Relaxed structures: amorphous Si53Al19Mg18Ca10 oxynitride with 18% N

A learned potential made each cell by melting and quenching, and DFT then relaxed it at 0 K.

A cell of the glass, with its volume free (Al7Ca4Mg7N11O49Si22), relaxed in r2SCAN+rVV10:
100
Lattice="10.6838 0 0 0 10.6838 0 0 0 10.6838" pbc="T T T"
Ca 4.194 2.22 0.03
O 5.029 9.293 0.037
O 3.031 0.269 0.08
Si 3.407 9.408 0.143
Si 4.268 5.222 0.156
O 8.818 1.55 0.332
O 2.659 5.136 0.367
O 4.855 6.708 0.361
Si 5.901 7.938 0.359
Si 1.616 3.809 0.51
O 0.11 4.461 0.51
Si 10.103 5.904 0.585
O 0.513 7.132 0.55
O 9.163 9.33 0.798
O 7.422 3.844 0.871
Ca 7.24 0.081 0.992
O 0.638 0.164 1.103
O 4.851 4.273 1.342
O 2.822 8.64 1.412
Al 1.359 7.877 1.84
N 6.665 8.282 1.813
N 5.811 1.899 1.922
Si 6.188 3.541 1.944
O 9.17 6.071 1.916
Si 10.113 10.151 1.864
O 1.741 3.172 1.997
Mg 8.656 7.946 2.242
O 9.123 0.407 2.757
N 10.631 8.801 2.846
Si 4.995 1.236 3.227
O 6.612 4.23 3.335
Si 5.979 8.839 3.287
Mg 8.476 4.849 3.397
O 1.774 7.158 3.394
N 5.159 10.269 3.361
O 3.455 1.675 3.509
Al 1.908 2.484 3.542
Al 9.452 1.589 3.985
O 9.489 3.306 4.08
Mg 3.54 6.76 4.094
Si 0.923 8.365 4.183
O 0.642 1.271 4.28
O 3.831 4.889 4.328
O 7.537 8.668 4.26
N 5.257 7.716 4.421
O 5.741 1.978 4.645
O 1.558 3.705 4.81
N 1.964 9.49 4.787
Mg 5.392 3.948 4.91
N 7.799 6.129 5.12
Si 6.758 7.435 5.124
O 8.226 0.942 5.198
Mg 3.902 10.093 5.177
Si 1.414 0.25 5.419
O 0.023 7.661 5.437
Si 2.755 4.56 5.514
Si 6.687 1.181 5.707
O 2.125 6.119 5.749
Mg 10.537 3.66 5.802
Ca 8.972 9.431 5.966
O 5.868 10.482 5.979
O 2.669 0.909 6.156
Si 7.549 5.186 6.467
O 0.122 10.677 6.473
Si 0.865 6.753 6.553
O 5.969 4.858 6.669
N 8.703 3.967 6.765
N 3.429 3.932 6.856
O 6.713 8.06 6.909
N 6.714 2.033 7.206
O 10.676 5.592 7.241
O 3.929 9.044 7.157
O 0.613 2.465 7.275
Al 5.602 9.445 7.342
O 1.496 7.788 7.64
Mg 2.688 2.303 7.735
Si 8.23 2.632 7.666
Si 0.009 1.067 7.756
Al 4.503 4.979 7.811
O 9.086 1.27 7.905
O 7.888 6.062 7.888
O 3.953 6.643 8.071
Si 3.088 7.981 8.079
O 8.981 8.517 8.08
Si 7.677 7.638 8.307
Al 9.361 5.067 8.387
Si 5.894 1.271 8.519
O 4.336 1.507 8.546
O 6.313 10.375 8.603
O 0.633 0.281 9.022
O 8.472 3.495 9.137
O 4.779 4.502 9.482
O 2.758 8.645 9.525
Ca 10.625 8.741 9.614
O 6.86 7.758 9.685
O 9.425 6.098 9.805
O 6.529 1.972 9.881
N 1.936 2.674 10.02
Al 1.422 1.009 10.48
Si 7.911 2.704 10.511

A cell of the glass, with its volume free (Al8Ca4Mg7N10O48Si20), relaxed in r2SCAN+rVV10:
97
Lattice="10.6857 0 0 0 10.6857 0 0 0 10.6857" pbc="T T T"
O 2.754 6.868 0.32
O 8.575 6.253 0.434
Mg 5.178 8.998 0.352
O 2.603 0.685 0.528
O 5.614 0.222 0.701
O 7.205 8.541 0.815
Si 10.273 2.007 0.872
O 0.102 0.451 1.221
Mg 0.758 7.375 1.214
O 8.74 1.956 1.324
Si 5.387 3.479 1.299
O 4.284 4.644 1.34
O 6.9 4.062 1.479
Si 1.64 0.107 1.64
Si 8.105 7.366 1.569
O 0.544 3.038 1.667
Al 3.151 5.871 1.681
O 1.908 9.157 1.928
N 9.619 8.065 1.997
O 4.827 2.278 2.207
O 4.531 9.403 2.356
Al 5.274 0.534 2.532
N 1.465 5.473 2.471
Ca 8.763 10.663 2.51
O 7.318 6.512 2.746
Si 0.321 4.208 2.78
O 9.493 4.688 2.856
Al 7.717 4.696 2.971
Si 3.189 8.738 3.004
O 1.787 0.808 3.115
O 6.86 0.616 3.25
N 3.346 7.061 3.188
Si 10.099 8.228 3.564
Ca 3.327 2.742 3.834
O 10.631 9.778 3.785
Si 1.931 6.338 3.927
O 4.347 0.75 4.108
O 0.7 7.426 4.112
O 0.922 3.522 4.178
N 7.077 3.657 4.287
Si 1.317 10.485 4.371
Al 7.326 1.778 4.536
O 8.8 8.072 4.529
N 2.683 9.436 4.518
O 8.978 1.091 4.736
Ca 5.945 7.36 4.826
O 4.534 4.097 5.077
Si 4.055 10.315 5.22
N 2.015 5.65 5.464
Si 5.965 3.479 5.593
N 0.819 0.612 5.734
Si 1.327 4.088 5.681
O 5.199 9.31 5.689
Si 9.821 0.551 5.998
N 6.39 1.904 6.111
Si 8.957 8.181 6.149
O 2.38 2.963 6.284
O 9.26 9.734 6.447
O 3.49 0.257 6.624
O 10.052 7.045 6.571
O 7.472 7.827 6.647
O 0.149 4.127 6.733
O 8.203 5.015 6.654
Al 2.106 1.305 6.843
Mg 1.376 7.348 6.753
O 5.842 4.326 7.138
Ca 3.792 5.204 7.053
O 5.126 7.028 7.072
Al 9.783 5.373 7.181
O 9.543 1.395 7.39
Mg 7.569 1.851 7.701
O 0.774 8.927 7.718
Mg 4.726 9.718 7.789
Si 7.217 4.722 7.888
Si 6.425 7.467 7.893
O 2.429 6.729 8.313
O 1.649 0.985 8.544
Al 10.559 1.135 8.813
O 7.737 3.507 8.801
N 7.116 6.198 8.814
O 6.274 8.842 8.773
O 9.827 5.587 8.915
O 4.502 0.825 9.044
Si 10.559 8.856 9.008
O 9.077 8.063 9.176
O 7.164 0.852 9.409
Si 8.659 6.473 9.532
N 3.479 9.089 9.523
O 9.923 10.293 9.461
Al 2.933 0.162 9.583
Si 2.501 7.714 9.594
Mg 7.856 9.65 9.748
O 10.293 2.35 9.993
Si 5.702 1.162 10.07
O 0.87 8.13 10.102
O 5.664 2.746 10.501
Mg 7.815 3.061 10.663

A cell of the glass, with its volume free (Al7Ca4Mg7N11O47Si21), relaxed in r2SCAN+rVV10:
97
Lattice="10.6859 0 0 0 10.6859 0 0 0 10.6859" pbc="T T T"
Si 0.767 7.359 0.296
N 9.78 7.74 0.505
Al 3.261 9.424 0.455
O 3.106 2.316 0.612
Si 6.181 10.182 0.637
O 7.063 5.577 0.681
O 0.957 5.76 0.699
O 0.521 2.906 0.758
Al 5.434 6.245 0.841
Al 4.401 3.448 0.921
O 4.092 5.136 0.856
O 8.19 2.929 0.96
Al 10.492 4.443 0.961
N 2.062 8.148 0.99
Al 9.515 9.481 1.086
N 6.278 1.004 1.4
Si 1.794 2.347 1.545
Mg 8.593 6.466 1.524
Si 7.852 1.632 1.818
O 6.362 9.146 1.92
N 9.09 0.492 1.967
O 1.344 0.846 2.03
Ca 2.662 6.04 2.235
O 3.84 9.541 2.226
O 4.938 7.092 2.37
O 4.906 3.061 2.537
O 9.717 4.95 2.465
O 0.026 9.473 2.695
Si 10.592 0.445 2.761
Si 5.599 1.649 2.839
O 2.042 3.357 2.832
Si 5.099 8.659 2.818
Mg 2.009 9.056 2.948
O 8.081 7.477 3.101
N 7.192 2.067 3.429
O 7.036 4.992 3.542
O 4.764 0.92 4.012
O 1.652 7.359 4.066
O 10.593 1.123 4.212
Al 9.693 4.593 4.201
Si 7.574 6.418 4.155
Si 7.037 3.529 4.305
Si 1.93 3.606 4.468
Ca 10.032 8.21 4.506
O 2.715 5.05 4.618
N 5.081 8.974 4.555
O 2.537 10.164 4.551
Mg 8.676 1.29 4.726
O 0.442 4 4.867
Si 4.097 10.378 4.921
O 8.545 3.472 4.982
O 8.969 6.049 5.001
Si 2.366 6.53 5.262
O 6.519 6.808 5.325
O 8.495 9.918 5.27
O 2.539 2.42 5.365
O 5.975 3.472 5.489
Mg 1.346 0.652 5.59
O 3.846 6.954 5.68
Si 5.247 7.763 5.8
Mg 4.467 2.311 5.985
O 0.218 9.691 6.281
O 4.201 0.302 6.425
Si 9.41 10.19 6.547
O 9.342 1.189 6.624
O 1.426 6.619 6.608
Ca 7.58 5.08 6.829
N 5.448 7.897 7.482
O 9.689 3.578 7.75
O 4.862 2.566 7.933
Si 9.872 1.985 7.979
O 8.822 9.622 8.022
O 5.244 5.155 8.077
O 9.177 6.183 8.127
Si 1.621 6.439 8.223
N 0.73 1.381 8.297
Si 4.771 6.678 8.466
O 0.91 5.034 8.626
O 3.162 6.555 8.594
Ca 3.93 0.706 8.707
Si 5.656 3.69 8.72
O 7.283 3.896 8.725
Si 9.976 4.889 8.684
O 8.682 1.463 9.019
Mg 9.547 7.89 9.087
O 0.834 7.514 9.201
Mg 6.1 8.803 9.156
Si 0.849 0.323 9.543
Si 8.728 10.587 9.452
O 5.365 7.079 9.946
O 2.277 10.504 10.003
O 9.406 4.64 10.217
N 10.229 10.269 10.201
O 5.629 3.41 10.338
N 4.85 9.908 10.312
N 7.583 9.805 10.365
Al 7.557 4.084 10.52

A cell of the glass, with its volume free (Al8Ca4Mg7N10O48Si20), relaxed in r2SCAN+rVV10:
97
Lattice="10.589 0 0 0 10.589 0 0 0 10.589" pbc="T T T"
O 0.763 5.819 0.019
N 7.381 8.802 0.01
Ca 4.905 4.298 0.136
N 1.734 8.778 0.129
Si 9.737 5.951 0.203
Si 9.106 8.99 0.319
O 3.419 0.79 0.409
O 9.527 7.48 0.65
N 3.019 6.308 0.74
Al 2.01 4.647 0.936
O 6.289 5.969 1.253
O 9.216 5.029 1.397
O 9.137 2.399 1.498
O 9.918 9.806 1.512
Al 6.626 9.345 1.648
O 4.895 9.413 1.628
O 0.852 3.836 1.921
Al 1.007 9.137 1.863
Si 9.872 3.692 2.083
O 3.558 4.41 2.146
O 7.361 0.134 2.312
Mg 4.131 0.542 2.259
O 5.131 2.394 2.457
Al 3.42 6.197 2.525
O 2.131 10.198 2.714
Si 6.368 6.53 2.768
O 2.662 2.011 2.917
Ca 7.335 2.204 2.944
O 6.968 8.086 2.874
O 0.57 7.929 3.025
Si 3.847 3.117 3.082
O 4.8 6.938 3.271
Si 1.683 0.888 3.642
O 9.412 3.779 3.644
Ca 9.081 10.175 3.702
O 0.149 1.046 3.786
O 6.99 5.549 3.829
N 2.174 5.936 3.858
Mg 5.243 8.794 3.905
O 4.605 0.037 4.166
Si 0.986 7.054 4.312
N 3.813 3.719 4.693
O 8.3 1.308 4.867
Si 10.048 4.368 5.016
Si 2.405 4.718 5.011
N 10.187 6.111 4.97
O 2.336 0.876 5.183
O 6.531 3.121 5.17
O 1.019 3.784 5.186
O 1.353 8.041 5.549
O 8.841 8.646 5.546
Si 3.894 0.428 5.554
Mg 7.138 5.096 5.624
Si 5 3.209 5.835
O 6.048 8.759 5.835
Si 7.938 2.44 5.885
Si 9.468 7.14 6.094
N 8.922 3.848 6.227
O 2.599 5.43 6.44
Si 7.477 8.391 6.444
N 4.601 1.698 6.496
O 7.842 6.745 6.515
O 3.675 9.731 6.501
O 5.409 4.583 6.728
Ca 1.321 1.612 7.074
O 7.424 1.779 7.271
Al 1.225 8.159 7.302
Al 4.875 8.82 7.303
O 10.209 7.4 7.462
O 4.846 7.115 7.552
O 7.543 9.016 7.925
O 1.228 9.843 7.855
Si 2.143 5.342 8.006
Si 4.967 5.581 7.998
O 0.943 4.267 8.153
Al 4.692 1.216 8.309
Mg 9.546 4.336 8.261
O 2.994 1.591 8.62
O 3.627 4.855 8.625
N 2.029 6.979 8.566
N 5.215 9.963 8.818
Si 7.358 2.073 8.856
O 6.063 5.443 9.14
O 5.784 2.409 9.17
Si 6.879 9.756 9.242
O 8.703 2.833 9.286
O 8.858 5.728 9.481
Al 0.864 9.956 9.532
O 7.573 0.62 9.604
O 9.716 9.794 9.646
O 0.918 1.129 10.046
Si 2.461 1.769 10.162
Mg 7.159 6.578 10.203
Si 1.967 7.11 10.271
Mg 9.496 1.325 10.557
O 2.609 3.309 10.556
Mg 3.849 9.516 10.587

A cell of the glass, with its volume free (Al7Ca4Mg8N11O50Si22), relaxed in r2SCAN+rVV10:
102
Lattice="10.7539 0 0 0 10.7539 0 0 0 10.7539" pbc="T T T"
O 10.225 9.938 0.14
Si 8.266 2.531 0.198
Ca 4.885 3.201 0.239
O 5.945 6.249 0.224
Si 10.623 5.835 0.315
O 9.017 5.541 0.38
O 3.294 6.258 0.674
Si 10.701 8.505 0.747
O 5.136 1.03 0.765
Mg 0.709 2.563 0.811
O 9.612 2.051 0.92
O 1.527 8.664 0.963
N 7.105 3.386 1.062
Si 4.695 6.142 1.4
O 1.331 0.498 1.607
Mg 7.631 5.901 1.702
O 0.561 6.088 1.722
Mg 9.795 0.353 1.775
O 9.815 8.258 2.035
O 5.159 4.723 2.113
O 1.235 3.59 2.315
Mg 2.515 7.559 2.362
Mg 6.188 0.314 2.493
O 4.629 7.373 2.48
N 7.258 7.697 2.488
O 8.162 10.325 2.498
Si 6.448 3.601 2.629
Si 1 5.026 2.921
Si 8.475 8.756 2.904
Si 1.685 0.148 3.159
N 7.576 4.693 3.437
N 5.818 2.296 3.52
O 9.575 2.649 3.466
Si 5.91 7.893 3.499
O 1.96 9.32 3.556
O 0.091 0.414 3.671
N 2.224 5.886 3.654
O 2.827 1.073 3.799
O 10.255 5.165 3.839
N 5.629 9.504 3.945
Si 9.031 4.044 4.087
O 9.116 8.543 4.396
Al 4.287 1.78 4.46
Si 10.088 1.553 4.567
O 5.959 6.812 4.713
Mg 10.084 6.946 4.926
Al 7.006 5.493 5.101
Si 2.133 5.965 5.313
Al 1.992 8.958 5.313
O 8.772 1.063 5.352
Si 5.037 9.845 5.49
O 5.1 0.741 5.649
O 0.419 2.177 5.582
Mg 7.007 2.227 5.586
O 3.485 3.074 5.609
O 8.592 3.739 5.612
O 1.275 7.352 5.612
O 5.959 4.184 5.791
O 3.59 9.216 5.874
O 1.166 4.817 5.989
O 8.403 6.308 6
Al 1.698 3.143 6.223
N 3.62 5.798 6.184
Ca 8.843 9.781 6.181
O 0.788 9.863 6.159
Si 4.439 4.277 6.269
O 6.03 9.211 6.725
Ca 9.537 2.501 7.414
O 2.182 0.787 7.648
O 7.287 2.026 7.579
Si 8.67 6.598 7.58
Si 0.919 10.499 7.633
O 9.222 8.081 7.751
O 10.181 0.369 7.865
Si 3.611 5.766 7.893
N 1.47 3.233 8.039
O 4.353 4.279 7.951
O 9.82 5.446 8.187
Si 6.222 9.573 8.287
O 7.773 10.243 8.314
Al 0.842 4.871 8.477
O 2.141 6.068 8.477
Si 7.051 0.982 8.746
N 7.4 6.064 8.651
O 4.594 6.741 8.745
Si 2.161 1.925 8.839
N 5.519 0.232 8.877
O 1.042 9.475 8.906
Mg 9.635 9.582 9.029
Si 6.099 6.815 9.418
O 6.296 8.411 9.399
Al 8.58 4.981 9.506
O 3.645 1.977 9.58
O 8.738 3.307 9.563
Ca 2.668 7.939 9.803
O 1.207 1.391 10.048
Si 4.389 0.455 10.174
O 7.626 1.206 10.231
O 0.549 4.648 10.24
N 3.31 10.018 10.334
O 10.619 7.318 10.355
Al 1.599 10.454 10.712

A cell of the glass, with its volume free (Al9Ca4Mg7N11O50Si21), relaxed in r2SCAN+rVV10:
102
Lattice="10.6853 0 0 0 10.6853 0 0 0 10.6853" pbc="T T T"
Ca 1.619 10.456 0.18
O 2.155 3.544 0.331
O 0.242 5.791 0.314
O 5.184 7.992 0.252
N 4.523 1.858 0.434
Al 7.216 5.342 0.384
O 8.732 4.002 0.587
Si 8.934 2.293 0.695
Al 6.177 2.682 0.815
O 10.348 9.761 0.879
O 10.612 2.341 0.96
N 3.693 5.975 1.145
Si 3.201 2.545 1.189
O 7.629 9.069 1.371
N 6.119 4.34 1.519
N 7.642 1.802 1.611
Al 7.01 0.107 1.689
O 7.542 6.472 1.74
O 2.194 1.442 1.785
Mg 1.498 5.449 1.84
O 1.764 8.673 1.785
O 9.804 7.594 2.026
Si 4.677 4.997 2.125
Si 0.191 8.874 2.129
Si 8.206 7.832 2.311
O 3.739 3.546 2.452
Mg 3.373 7.684 2.584
Al 0.923 2.23 2.763
O 5.876 0.033 2.968
O 0.919 3.974 3.015
O 10.506 1.098 3.449
Mg 7.062 5.372 3.422
O 1.853 6.673 3.438
N 4.981 5.659 3.634
O 10.471 9.258 3.676
O 7.78 8.109 3.826
O 4.769 8.507 3.844
Si 4.881 10.104 4.044
O 3.414 0.074 4.051
Al 3.778 3.268 4.323
N 2.184 2.368 4.525
O 5.278 2.464 4.596
Si 10.568 10.644 4.57
O 8.921 5.923 4.66
Al 0.951 3.733 4.872
O 9.932 3.35 4.979
O 7.371 4.087 4.99
Si 1.615 6.733 5.03
Si 2.445 0.812 5.138
Mg 9.33 7.817 5.109
Si 4.449 5.929 5.205
Mg 6.331 8.154 5.235
Si 8.948 4.516 5.399
Si 6.496 2.814 5.545
O 9.246 10.464 5.541
O 7.512 1.597 5.623
O 3.809 4.466 5.648
O 1.173 5.292 5.616
O 5.481 10.245 5.646
O 3.151 6.899 5.683
O 0.582 7.756 5.741
N 1.136 10.646 5.68
O 5.677 6.472 6.104
O 3.402 0.926 6.531
Si 8.555 0.839 6.579
O 7.833 8.091 6.568
O 1.084 3.279 7.048
Si 4.648 10.626 7.044
O 6.128 3.266 7.083
O 9.166 4.543 7.072
Mg 0.779 9.172 7.126
O 9.523 1.922 7.322
Ca 2.656 5.199 7.538
Si 10.242 3.344 7.628
O 4.217 9.199 7.606
N 7.773 10.659 7.798
Mg 2.448 2.091 7.85
Ca 7.095 6.16 7.876
Si 8.22 9.02 7.862
O 9.795 8.814 8.083
N 5.092 0.981 8.386
Si 5.308 2.716 8.384
O 3.861 3.419 8.43
O 1.582 8.853 8.927
Al 3.297 8.658 8.981
O 7.448 8.285 9.132
O 3.579 6.899 9.178
Al 7.41 0.969 9.305
N 10.554 3.786 9.291
O 1.479 1.563 9.449
O 6.506 2.72 9.581
O 8.553 5.867 9.778
O 5.884 5.751 9.886
O 8.913 1.536 9.961
Ca 10.384 7.956 10.042
Si 4.81 0.498 10.095
O 3.686 10.033 10.107
Si 0.869 2.782 10.284
Si 9.774 4.931 10.308
Si 4.546 6.557 10.469
Al 6.62 8.841 10.549
N 6.373 10.655 10.543
